Relaxed point defects in NaMn3O7 (R-3)

Each is one defect in a periodic cell, named by the atoms that it adds and removes. Nearby atoms may have rearranged, and its site needn't be the most stable one. Unless it was free, the lattice is the bulk crystal's, which may come from another functional.

One O vacancy (Mn24Na8O55, net moment 66 μB), relaxed in r2SCAN:
87
Lattice="0 8.5953 5.4406 7.4437 -4.2976 5.4406 7.4437 4.2976 -5.4406" pbc="T T T"
Na 7.424 4.279 -2.922
O 4.298 4.719 -1.059
O 9.386 6.745 -1.064
O 8.587 1.336 -1.036
O 11.151 2.144 -0.988
O 6.393 3.026 -1.027
O 9.019 4.006 -1.03
O 6.855 5.799 -1.037
O 7.443 8.583 -0.997
O 3.678 2.072 -0.942
Mn 10.027 0.902 -0.067
Mn 5.382 1.79 -0.064
Mn 12.768 1.797 -0.068
Mn 3.19 3.689 -0.067
Mn 10.632 3.716 -0.065
Mn 6.316 7.356 -0.085
Mn 9.061 8.22 -0.079
Mn 6.938 10.167 -0.07
Mn 7.941 2.697 0.001
Mn 5.77 4.667 -0.006
Mn 8.567 5.52 -0.007
Mn 2.758 0.82 0.142
O 7.416 4.293 0.887
O 7.988 7.068 0.946
O 1.685 -0.325 0.965
O 9.207 -0.334 1.005
O 4.309 0.62 1.045
O 11.718 0.638 0.958
O 14.324 1.614 0.955
O 6.844 1.682 0.998
O 2.088 2.373 0.953
O 9.563 2.42 0.959
O 4.735 3.367 0.952
O 12.178 3.395 0.961
O 2.555 5.082 0.972
O 9.975 5.092 0.976
O 5.448 6.104 0.966
O 10.58 8.098 0.97
O 5.854 8.853 0.954
O 8.48 9.805 0.953
O 6.276 11.53 0.985
Na 7.451 0.022 2.536
Na 3.717 6.435 2.518
Na 11.12 6.42 2.527
Na 11.175 2.135 2.862
Na 3.723 2.213 2.902
Na 7.439 8.573 2.864
O 4.3 0.477 4.389
O 6.873 1.511 4.419
O 9.421 2.455 4.384
O 4.882 3.531 4.373
O 12.317 3.515 4.38
O 7.459 4.302 4.445
O 2.694 5.191 4.417
O 10.135 5.202 4.422
O 5.331 6.175 4.436
O 12.765 6.178 4.414
O 0.601 6.912 4.398
O 8.05 6.912 4.418
O 10.598 7.954 4.427
O 5.71 8.892 4.435
O 13.113 8.911 4.39
O 6.429 -1.209 4.48
O 8.978 -0.331 4.461
O 3.189 7.973 4.481
Mn 6.332 3.074 5.342
Mn 5.738 0.408 5.441
Mn 8.597 1.264 5.429
Mn 9.085 3.951 5.374
Mn 11.672 4.835 5.443
Mn 6.964 5.869 5.388
Mn 2.092 6.765 5.442
Mn 4.22 4.819 5.454
Mn 9.54 6.811 5.46
Mn 4.907 7.63 5.478
Mn 12.319 7.681 5.452
Mn 7.856 -1.446 5.642
O 11.175 6.44 6.345
O 7.403 0.065 6.437
O 5.443 1.851 6.417
O 8.007 2.775 6.384
O 10.591 3.819 6.421
O 5.861 4.555 6.393
O 8.49 5.514 6.417
O 3.738 6.425 6.365
O 6.31 7.213 6.465
Na 7.168 3.948 8.239
